Relaxed surfaces of SnZnRu2 (Fm-3m)

Miller indices refer to the conventional cell with roughly a = 6.2 Å. A slab's termination, or an adsorbate's site, needn't be the most stable one. Unless it was free, the lattice is the bulk crystal's, which may come from another functional.

A (110) slab (8 Ru, 4 Sn and 4 Zn atoms), relaxed in RPBE:
16
Lattice="4.4559 0 0 0 6.3016 0 0 0 21.1038" pbc="T T F"
Sn 0 0 7.041
Zn 0 3.151 7.132
Ru 2.228 1.647 7.344
Ru 2.228 4.655 7.344
Ru 0 1.564 9.373
Ru 0 4.738 9.373
Zn 2.228 0 9.455
Sn 2.228 3.151 9.549
Sn 0 0 11.555
Zn 0 3.151 11.649
Ru 2.228 1.587 11.731
Ru 2.228 4.714 11.731
Ru 0 1.504 13.76
Ru 0 4.798 13.76
Zn 2.228 0 13.972
Sn 2.228 3.151 14.062

A (110) slab with H added as an adsorbate (1 H, 16 Ru, 8 Sn and 8 Zn atoms), relaxed in RPBE with the first 16 atoms held:
33
Lattice="4.4559 6.3016 0 -4.4559 6.3016 0 0 0 21.1038" pbc="T T F"
Sn 0 0 5.791
Sn 0 6.302 5.791
Zn 0 3.151 5.882
Zn 0 9.452 5.882
Ru -2.228 4.655 6.094
Ru 2.228 4.655 6.094
Ru -2.228 7.948 6.094
Ru 2.228 7.948 6.094
Ru 0 1.564 8.123
Ru 0 4.738 8.123
Ru 0 7.865 8.123
Ru 0 11.04 8.123
Zn -2.228 6.302 8.205
Zn 2.228 6.302 8.205
Sn -2.228 3.151 8.299
Sn 2.228 3.151 8.299
Sn 0 0 10.333
Sn 0 6.302 10.316
Zn 0 3.141 10.391
Zn 0 9.462 10.391
Ru -2.224 4.717 10.467
Ru 2.224 4.717 10.467
Ru -2.224 7.886 10.467
Ru 2.224 7.886 10.467
Ru 0 4.754 12.503
Ru 0 7.849 12.503
Ru 0 1.51 12.558
Ru 0 11.093 12.558
Zn -2.194 6.302 12.714
Zn 2.194 6.302 12.714
Sn -2.228 3.151 12.813
Sn 2.228 3.151 12.813
H 0 0 13.53

A (110) slab with OH added as an adsorbate (1 H, 1 O, 16 Ru, 8 Sn and 8 Zn atoms), relaxed in RPBE with the first 16 atoms held:
34
Lattice="4.4559 6.3016 0 -4.4559 6.3016 0 0 0 21.1038" pbc="T T F"
Sn 0 0 5.791
Sn 0 6.302 5.791
Zn 0 3.151 5.882
Zn 0 9.452 5.882
Ru -2.228 4.655 6.094
Ru 2.228 4.655 6.094
Ru -2.228 7.948 6.094
Ru 2.228 7.948 6.094
Ru 0 1.564 8.123
Ru 0 4.738 8.123
Ru 0 7.865 8.123
Ru 0 11.04 8.123
Zn -2.228 6.302 8.205
Zn 2.228 6.302 8.205
Sn -2.228 3.151 8.299
Sn 2.228 3.151 8.299
Sn -0.017 6.302 10.323
Sn 4.444 6.302 10.316
Zn -0.013 3.185 10.363
Zn -0.013 9.418 10.363
Ru -2.24 4.715 10.477
Ru 2.214 4.737 10.495
Ru -2.24 7.888 10.476
Ru 2.214 7.866 10.495
Ru 0.014 1.64 12.459
Ru -0.121 4.797 12.55
Ru 0.014 10.963 12.459
Ru -0.121 7.806 12.55
Zn -2.375 6.302 12.719
Sn 2.204 3.187 12.822
Zn 2.472 6.302 12.789
Sn 2.203 9.417 12.822
O 0.677 6.301 13.93
H 0.427 6.301 14.868

A (110) slab with OH added as an adsorbate (1 H, 1 O, 16 Ru, 8 Sn and 8 Zn atoms), relaxed in RPBE with the first 16 atoms held:
34
Lattice="4.4559 6.3016 0 -4.4559 6.3016 0 0 0 21.1038" pbc="T T F"
Sn 0 0 5.791
Sn 0 6.302 5.791
Zn 0 3.151 5.882
Zn 0 9.452 5.882
Ru -2.228 4.655 6.094
Ru 2.228 4.655 6.094
Ru -2.228 7.948 6.094
Ru 2.228 7.948 6.094
Ru 0 1.564 8.123
Ru 0 4.738 8.123
Ru 0 7.865 8.123
Ru 0 11.04 8.123
Zn -2.228 6.302 8.205
Zn 2.228 6.302 8.205
Sn -2.228 3.151 8.299
Sn 2.228 3.151 8.299
Sn 0 0 10.314
Sn 0 6.302 10.346
Zn 0 3.176 10.382
Zn 0 9.428 10.382
Ru -2.21 4.716 10.471
Ru 2.21 4.716 10.471
Ru -2.21 7.888 10.471
Ru 2.21 7.888 10.471
Ru 0 1.624 12.474
Ru 0 10.98 12.474
Ru 0 4.826 12.624
Ru 0 7.778 12.623
Zn -2.386 6.302 12.656
Zn 2.386 6.302 12.656
Sn -2.228 3.151 12.823
Sn 2.228 3.151 12.823
O 0 6.302 14.13
H 0 6.3 15.099

A (110) slab with OH added as an adsorbate (1 H, 1 O, 16 Ru, 8 Sn and 8 Zn atoms), relaxed in RPBE with the first 16 atoms held:
34
Lattice="4.4559 6.3016 0 -4.4559 6.3016 0 0 0 21.1038" pbc="T T F"
Sn 0 0 5.791
Sn 0 6.302 5.791
Zn 0 3.151 5.882
Zn 0 9.452 5.882
Ru -2.228 4.655 6.094
Ru 2.228 4.655 6.094
Ru -2.228 7.948 6.094
Ru 2.228 7.948 6.094
Ru 0 1.564 8.123
Ru 0 4.738 8.123
Ru 0 7.865 8.123
Ru 0 11.04 8.123
Zn -2.228 6.302 8.205
Zn 2.228 6.302 8.205
Sn -2.228 3.151 8.299
Sn 2.228 3.151 8.299
Sn 0 6.291 10.332
Sn 0 12.592 10.293
Zn 0 3.157 10.411
Zn 0 9.465 10.38
Ru -2.203 4.709 10.5
Ru 2.203 4.709 10.5
Ru -2.226 7.877 10.464
Ru 2.226 7.877 10.464
Ru 0 1.492 12.488
Ru 0 7.867 12.48
Ru 0 11.105 12.505
Ru 0 4.8 12.646
Zn -2.232 6.32 12.698
Zn 2.232 6.32 12.698
Sn -2.222 9.427 12.795
Sn 2.222 9.427 12.795
O 0 4.951 14.626
H 0 5.888 14.892
